Relaxed surfaces of Ti3SiN2 (P63/mmc)

Miller indices refer to the conventional cell with roughly a = 3.0 Å, c = 17.8 Å. A slab's termination, or an adsorbate's site, needn't be the most stable one. Unless it was free, the lattice is the bulk crystal's, which may come from another functional.

A (10-10) slab (16 N, 8 Si and 24 Ti atoms), relaxed in RPBE:
48
Lattice="3.0004 0 0 0 17.933 0 0 0 27.692" pbc="T T F"
Si 0 4.483 7.531
Ti 1.5 2.461 8.39
Ti 1.5 6.506 8.39
N 0 1.224 9.029
N 0 7.743 9.029
Ti 1.5 0.115 10.044
Si 1.5 4.483 9.991
Ti 1.5 8.852 10.044
N 0 10.194 10.735
N 0 16.706 10.735
Ti 0 2.464 10.868
Ti 0 6.502 10.868
Ti 1.5 11.303 11.625
Ti 1.5 15.596 11.625
N 1.5 1.263 11.714
N 1.5 7.704 11.714
Si 0 13.45 12.32
Ti 0 0.045 12.591
Si 0 4.483 12.604
Ti 0 8.921 12.591
N 1.5 10.238 13.34
N 1.5 16.662 13.34
Ti 1.5 2.468 13.433
Ti 1.5 6.498 13.433
Ti 0 11.435 14.259
Ti 0 15.465 14.259
N 0 1.271 14.352
N 0 7.695 14.352
Ti 1.5 9.012 15.101
Si 1.5 13.45 15.088
Ti 1.5 17.888 15.101
Si 1.5 4.483 15.372
N 0 10.229 15.978
N 0 16.67 15.978
Ti 0 2.337 16.067
Ti 0 6.63 16.067
Ti 1.5 11.431 16.824
Ti 1.5 15.469 16.824
N 1.5 1.227 16.957
N 1.5 7.739 16.957
Ti 0 9.081 17.648
Ti 0 17.818 17.648
Si 0 13.45 17.701
N 1.5 10.19 18.663
N 1.5 16.709 18.663
Ti 0 11.427 19.302
Ti 0 15.472 19.302
Si 1.5 13.45 20.161

A (10-10) slab with H added as an adsorbate (1 H, 32 N, 16 Si and 48 Ti atoms), relaxed in RPBE with the first 48 atoms held:
97
Lattice="6.0008 0 0 0 17.933 0 0 0 27.692" pbc="T T F"
Si 0 4.483 6.281
Si 3 4.483 6.281
Ti 1.5 2.461 7.14
Ti 4.501 2.461 7.14
Ti 1.5 6.506 7.14
Ti 4.501 6.506 7.14
N 0 1.224 7.779
N 3 1.224 7.779
N 0 7.743 7.779
N 3 7.743 7.779
Si 1.5 4.483 8.741
Si 4.501 4.483 8.741
Ti 1.5 0.115 8.794
Ti 4.501 0.115 8.794
Ti 1.5 8.852 8.794
Ti 4.501 8.852 8.794
N 0 10.194 9.485
N 3 10.194 9.485
N 0 16.706 9.485
N 3 16.706 9.485
Ti 0 2.464 9.618
Ti 3 2.464 9.618
Ti 0 6.502 9.618
Ti 3 6.502 9.618
Ti 1.5 11.303 10.375
Ti 4.501 11.303 10.375
Ti 1.5 15.596 10.375
Ti 4.501 15.596 10.375
N 1.5 1.263 10.464
N 4.501 1.263 10.464
N 1.5 7.704 10.464
N 4.501 7.704 10.464
Si 0 13.45 11.07
Si 3 13.45 11.07
Ti 0 0.045 11.341
Ti 3 0.045 11.341
Ti 0 8.921 11.341
Ti 3 8.921 11.341
Si 0 4.483 11.354
Si 3 4.483 11.354
N 1.5 10.238 12.09
N 4.501 10.238 12.09
N 1.5 16.662 12.09
N 4.501 16.662 12.09
Ti 1.5 2.468 12.183
Ti 4.501 2.468 12.183
Ti 1.5 6.498 12.183
Ti 4.501 6.498 12.183
Ti 0.001 11.433 12.999
Ti 2.999 11.433 12.999
Ti 0.001 15.466 12.999
Ti 2.999 15.466 12.999
N 0 1.273 13.104
N 3 1.273 13.104
N 0 7.694 13.104
N 3 7.694 13.104
Ti 4.501 9.009 13.85
Si 1.5 13.45 13.845
Si 4.501 13.45 13.811
Ti 4.501 17.891 13.85
Ti 1.5 9.014 13.858
Ti 1.5 17.886 13.858
Si 1.5 4.483 14.136
Si 4.501 4.483 14.133
N 0.004 10.23 14.721
N 2.997 10.23 14.721
N 0.004 16.67 14.721
N 2.997 16.67 14.721
Ti 0 2.331 14.827
Ti 3.001 2.331 14.827
Ti 0 6.636 14.827
Ti 3.001 6.636 14.827
Ti 4.501 11.414 15.54
Ti 4.501 15.486 15.54
Ti 1.5 11.448 15.565
Ti 1.5 15.451 15.565
N 1.5 1.214 15.713
N 4.501 1.214 15.711
N 1.5 7.753 15.713
N 4.501 7.752 15.711
Ti 0 9.105 16.406
Ti 3 9.105 16.406
Si 3.045 13.45 16.394
Si 5.956 13.45 16.394
Ti 0 17.794 16.406
Ti 3 17.794 16.406
N 1.5 10.243 17.396
N 4.501 10.223 17.418
N 1.5 16.657 17.396
N 4.501 16.676 17.418
Ti 0.002 11.49 18.032
Ti 2.998 11.49 18.032
Ti 0.002 15.41 18.032
Ti 2.998 15.41 18.032
Si 4.501 13.45 18.893
Si 1.5 13.45 19.368
H 1.5 13.45 20.89

A (10-10) slab with H added as an adsorbate (1 H, 32 N, 16 Si and 48 Ti atoms), relaxed in RPBE with the first 48 atoms held:
97
Lattice="6.0008 0 0 0 17.933 0 0 0 27.692" pbc="T T F"
Si 0 4.483 6.281
Si 3 4.483 6.281
Ti 1.5 2.461 7.14
Ti 4.501 2.461 7.14
Ti 1.5 6.506 7.14
Ti 4.501 6.506 7.14
N 0 1.224 7.779
N 3 1.224 7.779
N 0 7.743 7.779
N 3 7.743 7.779
Si 1.5 4.483 8.741
Si 4.501 4.483 8.741
Ti 1.5 0.115 8.794
Ti 4.501 0.115 8.794
Ti 1.5 8.852 8.794
Ti 4.501 8.852 8.794
N 0 10.194 9.485
N 3 10.194 9.485
N 0 16.706 9.485
N 3 16.706 9.485
Ti 0 2.464 9.618
Ti 3 2.464 9.618
Ti 0 6.502 9.618
Ti 3 6.502 9.618
Ti 1.5 11.303 10.375
Ti 4.501 11.303 10.375
Ti 1.5 15.596 10.375
Ti 4.501 15.596 10.375
N 1.5 1.263 10.464
N 4.501 1.263 10.464
N 1.5 7.704 10.464
N 4.501 7.704 10.464
Si 0 13.45 11.07
Si 3 13.45 11.07
Ti 0 0.045 11.341
Ti 3 0.045 11.341
Ti 0 8.921 11.341
Ti 3 8.921 11.341
Si 0 4.483 11.354
Si 3 4.483 11.354
N 1.5 10.238 12.09
N 4.501 10.238 12.09
N 1.5 16.662 12.09
N 4.501 16.662 12.09
Ti 1.5 2.468 12.183
Ti 4.501 2.468 12.183
Ti 1.5 6.498 12.183
Ti 4.501 6.498 12.183
Ti 0.002 11.431 13.007
Ti 2.998 11.431 13.007
Ti 3.003 15.463 13.001
Ti 5.998 15.463 13.001
N 0.002 1.276 13.113
N 2.999 1.276 13.113
N 0.002 7.698 13.095
N 2.999 7.698 13.095
Ti 1.5 9.016 13.849
Si 1.5 13.442 13.831
Si 4.501 13.443 13.834
Ti 4.501 17.867 13.849
Ti 4.501 9.002 13.852
Ti 1.5 17.877 13.859
Si 1.5 4.466 14.064
Si 4.501 4.482 14.14
N 3.002 10.225 14.728
N 5.999 10.225 14.728
N 0.001 16.648 14.725
N 2.999 16.648 14.725
Ti 3.005 6.631 14.805
Ti 5.996 6.631 14.805
Ti 0.022 2.339 14.853
Ti 2.978 2.339 14.853
H 1.5 3.536 15.559
Ti 1.5 11.424 15.572
Ti 4.501 11.423 15.572
Ti 1.5 15.447 15.569
Ti 4.501 15.449 15.57
N 1.5 1.12 15.69
N 4.501 1.218 15.716
N 1.5 7.723 15.706
N 4.501 7.74 15.703
Ti 0 9.073 16.395
Ti 3.001 9.073 16.395
Ti 3.004 17.777 16.4
Ti 5.998 17.777 16.4
Si 3.002 13.431 16.453
Si 5.999 13.431 16.453
N 1.5 10.18 17.412
N 4.501 10.183 17.409
N 1.5 16.67 17.411
N 4.501 16.678 17.421
Ti 0 11.414 18.057
Ti 3 11.414 18.057
Ti 3.001 15.438 18.06
Ti 6 15.438 18.06
Si 1.5 13.426 18.928
Si 4.501 13.426 18.929

A (10-10) slab (32 N, 16 Si and 48 Ti atoms), relaxed in RPBE with the first 48 atoms held:
96
Lattice="6.0008 0 0 0 17.933 0 0 0 27.692" pbc="T T F"
Si 0 4.483 6.281
Si 3 4.483 6.281
Ti 1.5 2.461 7.14
Ti 4.501 2.461 7.14
Ti 1.5 6.506 7.14
Ti 4.501 6.506 7.14
N 0 1.224 7.779
N 3 1.224 7.779
N 0 7.743 7.779
N 3 7.743 7.779
Si 1.5 4.483 8.741
Si 4.501 4.483 8.741
Ti 1.5 0.115 8.794
Ti 4.501 0.115 8.794
Ti 1.5 8.852 8.794
Ti 4.501 8.852 8.794
N 0 10.194 9.485
N 3 10.194 9.485
N 0 16.706 9.485
N 3 16.706 9.485
Ti 0 2.464 9.618
Ti 3 2.464 9.618
Ti 0 6.502 9.618
Ti 3 6.502 9.618
Ti 1.5 11.303 10.375
Ti 4.501 11.303 10.375
Ti 1.5 15.596 10.375
Ti 4.501 15.596 10.375
N 1.5 1.263 10.464
N 4.501 1.263 10.464
N 1.5 7.704 10.464
N 4.501 7.704 10.464
Si 0 13.45 11.07
Si 3 13.45 11.07
Ti 0 0.045 11.341
Ti 3 0.045 11.341
Ti 0 8.921 11.341
Ti 3 8.921 11.341
Si 0 4.483 11.354
Si 3 4.483 11.354
N 1.5 10.238 12.09
N 4.501 10.238 12.09
N 1.5 16.662 12.09
N 4.501 16.662 12.09
Ti 1.5 2.468 12.183
Ti 4.501 2.468 12.183
Ti 1.5 6.498 12.183
Ti 4.501 6.498 12.183
Ti 0 11.434 13.007
Ti 3 11.434 13.007
Ti 0 15.466 13.007
Ti 3 15.466 13.007
N 0 1.272 13.101
N 3 1.272 13.101
N 0 7.694 13.101
N 3 7.694 13.101
Si 1.5 13.45 13.834
Si 4.501 13.45 13.839
Ti 1.5 9.011 13.851
Ti 4.501 9.011 13.851
Ti 1.5 17.889 13.851
Ti 4.501 17.889 13.851
Si 1.5 4.483 14.124
Si 4.501 4.483 14.124
N 0 10.229 14.727
N 3.001 10.229 14.727
N 0 16.671 14.727
N 3.001 16.671 14.727
Ti 0 2.339 14.817
Ti 3 2.339 14.817
Ti 0 6.628 14.817
Ti 3 6.628 14.817
Ti 1.5 11.43 15.57
Ti 4.501 11.431 15.57
Ti 1.5 15.469 15.57
Ti 4.501 15.469 15.57
N 1.5 1.227 15.707
N 4.501 1.227 15.707
N 1.5 7.74 15.707
N 4.501 7.74 15.707
Ti 0 9.082 16.396
Ti 3 9.082 16.396
Si 0.002 13.45 16.446
Si 2.998 13.45 16.446
Ti 0 17.818 16.396
Ti 3 17.818 16.396
N 1.5 10.194 17.409
N 4.501 10.193 17.411
N 1.5 16.706 17.409
N 4.501 16.707 17.411
Ti 0 11.431 18.049
Ti 3 11.431 18.049
Ti 0 15.468 18.049
Ti 3 15.468 18.049
Si 1.5 13.45 18.911
Si 4.501 13.45 18.909

A (10-10) slab with N added as an adsorbate (33 N, 16 Si and 48 Ti atoms), relaxed in RPBE with the first 48 atoms held:
97
Lattice="6.0008 0 0 0 17.933 0 0 0 27.692" pbc="T T F"
Si 0 4.483 6.281
Si 3 4.483 6.281
Ti 1.5 2.461 7.14
Ti 4.501 2.461 7.14
Ti 1.5 6.506 7.14
Ti 4.501 6.506 7.14
N 0 1.224 7.779
N 3 1.224 7.779
N 0 7.743 7.779
N 3 7.743 7.779
Si 1.5 4.483 8.741
Si 4.501 4.483 8.741
Ti 1.5 0.115 8.794
Ti 4.501 0.115 8.794
Ti 1.5 8.852 8.794
Ti 4.501 8.852 8.794
N 0 10.194 9.485
N 3 10.194 9.485
N 0 16.706 9.485
N 3 16.706 9.485
Ti 0 2.464 9.618
Ti 3 2.464 9.618
Ti 0 6.502 9.618
Ti 3 6.502 9.618
Ti 1.5 11.303 10.375
Ti 4.501 11.303 10.375
Ti 1.5 15.596 10.375
Ti 4.501 15.596 10.375
N 1.5 1.263 10.464
N 4.501 1.263 10.464
N 1.5 7.704 10.464
N 4.501 7.704 10.464
Si 0 13.45 11.07
Si 3 13.45 11.07
Ti 0 0.045 11.341
Ti 3 0.045 11.341
Ti 0 8.921 11.341
Ti 3 8.921 11.341
Si 0 4.483 11.354
Si 3 4.483 11.354
N 1.5 10.238 12.09
N 4.501 10.238 12.09
N 1.5 16.662 12.09
N 4.501 16.662 12.09
Ti 1.5 2.468 12.183
Ti 4.501 2.468 12.183
Ti 1.5 6.498 12.183
Ti 4.501 6.498 12.183
Ti 0 11.43 13.014
Ti 3 11.43 13.014
Ti 0.001 15.463 13.009
Ti 3 15.463 13.009
N 0 1.272 13.099
N 3 1.272 13.099
N 0 7.697 13.1
N 3.001 7.697 13.1
Si 4.501 13.449 13.832
Ti 4.501 17.89 13.848
Ti 1.5 9.015 13.855
Ti 4.501 9.015 13.859
Si 1.5 13.444 13.852
Ti 1.5 17.889 13.85
Si 1.5 4.481 14.106
Si 4.501 4.482 14.115
N 0.005 10.237 14.734
N 2.995 10.237 14.734
N 0.001 16.67 14.729
N 2.999 16.67 14.729
Ti 0 2.341 14.813
Ti 3 2.341 14.813
Ti 0 6.619 14.808
Ti 3.001 6.619 14.808
Ti 1.5 11.432 15.6
Ti 4.501 11.439 15.593
Ti 1.5 15.461 15.571
Ti 4.501 15.465 15.568
N 1.5 1.232 15.701
N 4.501 1.232 15.701
N 1.5 7.725 15.7
N 4.501 7.731 15.688
Ti 0.007 9.072 16.39
Ti 2.993 9.072 16.39
Ti 3.003 17.823 16.394
Ti 5.998 17.823 16.394
Si 3.018 13.437 16.48
Si 5.983 13.437 16.48
N 4.501 10.164 17.323
N 1.5 10.161 17.437
N 1.5 16.723 17.411
N 4.501 16.718 17.406
Ti 0.008 15.492 18.045
Ti 2.992 15.492 18.045
Ti 3.058 11.406 18.124
Ti 5.943 11.406 18.124
Si 1.5 13.513 18.858
Si 4.501 13.626 19.133
N 4.501 11.936 19.445

A (10-10) slab with N added as an adsorbate (33 N, 16 Si and 48 Ti atoms), relaxed in RPBE with the first 48 atoms held:
97
Lattice="6.0008 0 0 0 17.933 0 0 0 27.692" pbc="T T F"
Si 0 4.483 6.281
Si 3 4.483 6.281
Ti 1.5 2.461 7.14
Ti 4.501 2.461 7.14
Ti 1.5 6.506 7.14
Ti 4.501 6.506 7.14
N 0 1.224 7.779
N 3 1.224 7.779
N 0 7.743 7.779
N 3 7.743 7.779
Si 1.5 4.483 8.741
Si 4.501 4.483 8.741
Ti 1.5 0.115 8.794
Ti 4.501 0.115 8.794
Ti 1.5 8.852 8.794
Ti 4.501 8.852 8.794
N 0 10.194 9.485
N 3 10.194 9.485
N 0 16.706 9.485
N 3 16.706 9.485
Ti 0 2.464 9.618
Ti 3 2.464 9.618
Ti 0 6.502 9.618
Ti 3 6.502 9.618
Ti 1.5 11.303 10.375
Ti 4.501 11.303 10.375
Ti 1.5 15.596 10.375
Ti 4.501 15.596 10.375
N 1.5 1.263 10.464
N 4.501 1.263 10.464
N 1.5 7.704 10.464
N 4.501 7.704 10.464
Si 0 13.45 11.07
Si 3 13.45 11.07
Ti 0 0.045 11.341
Ti 3 0.045 11.341
Ti 0 8.921 11.341
Ti 3 8.921 11.341
Si 0 4.483 11.354
Si 3 4.483 11.354
N 1.5 10.238 12.09
N 4.501 10.238 12.09
N 1.5 16.662 12.09
N 4.501 16.662 12.09
Ti 1.5 2.468 12.183
Ti 4.501 2.468 12.183
Ti 1.5 6.498 12.183
Ti 4.501 6.498 12.183
Ti 0 11.427 13.01
Ti 3 11.436 13.015
Ti 0 15.473 13.01
Ti 3 15.464 13.015
N 0 1.268 13.091
N 3 1.257 13.085
N 0 7.698 13.091
N 3 7.71 13.085
Ti 1.494 9.008 13.846
Ti 4.507 9.008 13.846
Ti 1.494 17.892 13.846
Ti 4.507 17.892 13.846
Si 1.488 13.45 13.856
Si 4.513 13.45 13.856
Si 1.562 4.483 14.063
Si 4.439 4.483 14.063
N 0 10.222 14.726
N 3 10.232 14.729
N 0 16.677 14.726
N 3 16.667 14.729
Ti 3 2.285 14.792
Ti 0 2.413 14.834
Ti 0 6.554 14.834
Ti 3 6.682 14.792
N 0 4.483 15.124
Ti 1.491 11.425 15.58
Ti 4.51 11.425 15.58
Ti 1.491 15.475 15.58
Ti 4.51 15.475 15.58
N 1.491 1.241 15.702
N 4.509 1.241 15.702
N 1.491 7.726 15.702
N 4.509 7.726 15.702
Ti 0 9.045 16.38
Ti 3 9.107 16.409
Si 3 13.45 16.354
Ti 3 17.793 16.409
Ti 0 17.854 16.38
Si 0 13.45 16.541
N 1.519 10.189 17.413
N 4.482 10.189 17.413
N 1.519 16.71 17.413
N 4.482 16.71 17.413
Ti 3 11.52 18.028
Ti 3 15.38 18.028
Ti 0 11.32 18.076
Ti 0 15.579 18.077
Si 1.275 13.45 18.932
Si 4.725 13.45 18.932

A (10-10) slab (32 N, 16 Si and 48 Ti atoms), relaxed in RPBE with the first 48 atoms held:
96
Lattice="6.0008 0 0 0 17.933 0 0 0 27.692" pbc="T T F"
Si 0 4.483 6.281
Si 3 4.483 6.281
Ti 1.5 2.461 7.14
Ti 4.501 2.461 7.14
Ti 1.5 6.506 7.14
Ti 4.501 6.506 7.14
N 0 1.224 7.779
N 3 1.224 7.779
N 0 7.743 7.779
N 3 7.743 7.779
Si 1.5 4.483 8.741
Si 4.501 4.483 8.741
Ti 1.5 0.115 8.794
Ti 4.501 0.115 8.794
Ti 1.5 8.852 8.794
Ti 4.501 8.852 8.794
N 0 10.194 9.485
N 3 10.194 9.485
N 0 16.706 9.485
N 3 16.706 9.485
Ti 0 2.464 9.618
Ti 3 2.464 9.618
Ti 0 6.502 9.618
Ti 3 6.502 9.618
Ti 1.5 11.303 10.375
Ti 4.501 11.303 10.375
Ti 1.5 15.596 10.375
Ti 4.501 15.596 10.375
N 1.5 1.263 10.464
N 4.501 1.263 10.464
N 1.5 7.704 10.464
N 4.501 7.704 10.464
Si 0 13.45 11.07
Si 3 13.45 11.07
Ti 0 0.045 11.341
Ti 3 0.045 11.341
Ti 0 8.921 11.341
Ti 3 8.921 11.341
Si 0 4.483 11.354
Si 3 4.483 11.354
N 1.5 10.238 12.09
N 4.501 10.238 12.09
N 1.5 16.662 12.09
N 4.501 16.662 12.09
Ti 1.5 2.468 12.183
Ti 4.501 2.468 12.183
Ti 1.5 6.498 12.183
Ti 4.501 6.498 12.183
Ti 0 11.434 13.007
Ti 3 11.432 13.012
Ti 0 15.465 13.007
Ti 3 15.467 13.012
N 0 1.274 13.101
N 3 1.271 13.101
N 0 7.693 13.101
N 3 7.695 13.101
Si 1.501 13.45 13.844
Si 4.499 13.45 13.844
Ti 1.5 9.01 13.851
Ti 4.501 9.01 13.851
Ti 1.5 17.889 13.851
Ti 4.501 17.889 13.851
Si 1.514 4.483 14.122
Si 4.487 4.483 14.122
N 0 10.224 14.725
N 3 10.232 14.731
N 0 16.675 14.725
N 3 16.667 14.731
Ti 0 2.346 14.813
Ti 3 2.33 14.82
Ti 0 6.621 14.813
Ti 3 6.637 14.82
Ti 1.492 11.43 15.576
Ti 4.509 11.43 15.576
Ti 1.492 15.47 15.576
Ti 4.509 15.47 15.576
N 1.498 1.228 15.706
N 4.503 1.228 15.706
N 1.498 7.738 15.706
N 4.503 7.738 15.706
Ti 0 9.062 16.384
Ti 3 9.099 16.407
Si 3 13.45 16.352
Ti 0 17.837 16.384
Ti 3 17.801 16.407
Si 0 13.45 16.537
N 1.518 10.193 17.412
N 4.483 10.193 17.412
N 1.518 16.706 17.412
N 4.483 16.706 17.412
Ti 3 11.525 18.026
Ti 3 15.375 18.026
Ti 0 11.331 18.073
Ti 0 15.568 18.073
Si 1.283 13.45 18.932
Si 4.717 13.45 18.932

A (10-10) slab with H added as an adsorbate (1 H, 32 N, 16 Si and 48 Ti atoms), relaxed in RPBE with the first 48 atoms held:
97
Lattice="6.0008 0 0 0 17.933 0 0 0 27.692" pbc="T T F"
Si 0 4.483 6.281
Si 3 4.483 6.281
Ti 1.5 2.461 7.14
Ti 4.501 2.461 7.14
Ti 1.5 6.506 7.14
Ti 4.501 6.506 7.14
N 0 1.224 7.779
N 3 1.224 7.779
N 0 7.743 7.779
N 3 7.743 7.779
Si 1.5 4.483 8.741
Si 4.501 4.483 8.741
Ti 1.5 0.115 8.794
Ti 4.501 0.115 8.794
Ti 1.5 8.852 8.794
Ti 4.501 8.852 8.794
N 0 10.194 9.485
N 3 10.194 9.485
N 0 16.706 9.485
N 3 16.706 9.485
Ti 0 2.464 9.618
Ti 3 2.464 9.618
Ti 0 6.502 9.618
Ti 3 6.502 9.618
Ti 1.5 11.303 10.375
Ti 4.501 11.303 10.375
Ti 1.5 15.596 10.375
Ti 4.501 15.596 10.375
N 1.5 1.263 10.464
N 4.501 1.263 10.464
N 1.5 7.704 10.464
N 4.501 7.704 10.464
Si 0 13.45 11.07
Si 3 13.45 11.07
Ti 0 0.045 11.341
Ti 3 0.045 11.341
Ti 0 8.921 11.341
Ti 3 8.921 11.341
Si 0 4.483 11.354
Si 3 4.483 11.354
N 1.5 10.238 12.09
N 4.501 10.238 12.09
N 1.5 16.662 12.09
N 4.501 16.662 12.09
Ti 1.5 2.468 12.183
Ti 4.501 2.468 12.183
Ti 1.5 6.498 12.183
Ti 4.501 6.498 12.183
Ti 0.004 11.433 13.002
Ti 3.001 11.432 12.999
Ti 0.004 15.467 13.002
Ti 3.001 15.467 12.999
N 2.999 1.273 13.104
N 6 1.271 13.105
N 2.999 7.694 13.104
N 6 7.695 13.105
Ti 4.5 9.01 13.85
Si 1.508 13.45 13.848
Si 4.502 13.45 13.816
Ti 4.5 17.889 13.85
Ti 1.499 9.015 13.858
Ti 1.499 17.884 13.858
Si 1.486 4.483 14.136
Si 4.511 4.483 14.133
N 0.004 10.234 14.724
N 2.997 10.229 14.721
N 0.004 16.666 14.724
N 2.997 16.67 14.721
Ti 2.998 2.337 14.823
Ti 5.998 2.323 14.83
Ti 2.998 6.629 14.823
Ti 5.998 6.644 14.83
Ti 4.501 11.416 15.545
Ti 4.501 15.484 15.545
Ti 1.511 11.45 15.571
Ti 1.511 15.449 15.571
N 1.5 1.215 15.713
N 4.496 1.215 15.71
N 1.5 7.752 15.713
N 4.496 7.751 15.71
Si 5.984 13.45 16.331
Ti 2.996 9.087 16.394
Ti 5.996 9.12 16.416
Ti 2.996 17.812 16.394
Ti 5.996 17.779 16.416
Si 3.082 13.45 16.49
N 1.477 10.24 17.398
N 4.501 10.221 17.42
N 1.477 16.66 17.398
N 4.501 16.679 17.42
Ti 2.984 11.409 18.049
Ti 5.987 11.556 18.022
Ti 5.987 15.344 18.022
Ti 2.984 15.49 18.049
Si 4.287 13.45 18.915
Si 1.644 13.45 19.38
H 1.559 13.45 20.9

A (10-10) slab with H added as an adsorbate (1 H, 32 N, 16 Si and 48 Ti atoms), relaxed in RPBE with the first 48 atoms held:
97
Lattice="6.0008 0 0 0 17.933 0 0 0 27.692" pbc="T T F"
Si 0 4.483 6.281
Si 3 4.483 6.281
Ti 1.5 2.461 7.14
Ti 4.501 2.461 7.14
Ti 1.5 6.506 7.14
Ti 4.501 6.506 7.14
N 0 1.224 7.779
N 3 1.224 7.779
N 0 7.743 7.779
N 3 7.743 7.779
Si 1.5 4.483 8.741
Si 4.501 4.483 8.741
Ti 1.5 0.115 8.794
Ti 4.501 0.115 8.794
Ti 1.5 8.852 8.794
Ti 4.501 8.852 8.794
N 0 10.194 9.485
N 3 10.194 9.485
N 0 16.706 9.485
N 3 16.706 9.485
Ti 0 2.464 9.618
Ti 3 2.464 9.618
Ti 0 6.502 9.618
Ti 3 6.502 9.618
Ti 1.5 11.303 10.375
Ti 4.501 11.303 10.375
Ti 1.5 15.596 10.375
Ti 4.501 15.596 10.375
N 1.5 1.263 10.464
N 4.501 1.263 10.464
N 1.5 7.704 10.464
N 4.501 7.704 10.464
Si 0 13.45 11.07
Si 3 13.45 11.07
Ti 0 0.045 11.341
Ti 3 0.045 11.341
Ti 0 8.921 11.341
Ti 3 8.921 11.341
Si 0 4.483 11.354
Si 3 4.483 11.354
N 1.5 10.238 12.09
N 4.501 10.238 12.09
N 1.5 16.662 12.09
N 4.501 16.662 12.09
Ti 1.5 2.468 12.183
Ti 4.501 2.468 12.183
Ti 1.5 6.498 12.183
Ti 4.501 6.498 12.183
Ti 0.001 11.432 13.016
Ti 3 11.435 13.01
Ti -0.001 15.472 13.009
Ti 2.999 15.464 13.006
N 3 1.267 13.102
N 5.999 1.266 13.102
N 0.001 7.699 13.102
N 3.002 7.697 13.101
Ti 1.503 9.017 13.85
Si 1.491 13.45 13.836
Si 4.504 13.453 13.838
Ti 4.504 9.016 13.852
Ti 1.499 17.881 13.859
Ti 4.499 17.878 13.854
Si 1.488 4.483 14.12
Si 4.513 4.482 14.11
N 0.007 10.245 14.736
N 3.001 10.238 14.729
N 5.996 16.649 14.74
N 3 16.652 14.735
Ti 2.997 2.345 14.809
Ti 5.998 2.332 14.815
Ti 0.002 6.637 14.817
Ti 3.003 6.623 14.81
Ti 4.496 11.446 15.585
Ti 1.511 11.46 15.594
Ti 1.505 15.447 15.592
Ti 4.487 15.465 15.603
N 1.496 1.223 15.693
N 4.495 1.228 15.702
N 1.506 7.737 15.701
N 4.503 7.739 15.698
Ti 0.008 9.1 16.401
Ti 3.005 9.062 16.375
Si 5.975 13.48 16.442
Ti 2.992 17.827 16.378
Ti 5.99 17.798 16.398
Si 3.051 13.47 16.616
N 1.48 16.719 17.311
N 1.49 10.187 17.411
N 4.535 10.177 17.41
N 4.507 16.694 17.457
Ti 0.001 11.507 18.039
Ti 3.024 11.295 18.082
Ti 0.049 15.449 18.164
Ti 2.918 15.646 18.234
Si 1.758 13.376 18.885
Si 4.247 13.456 19.001
H 1.427 15.835 19.521
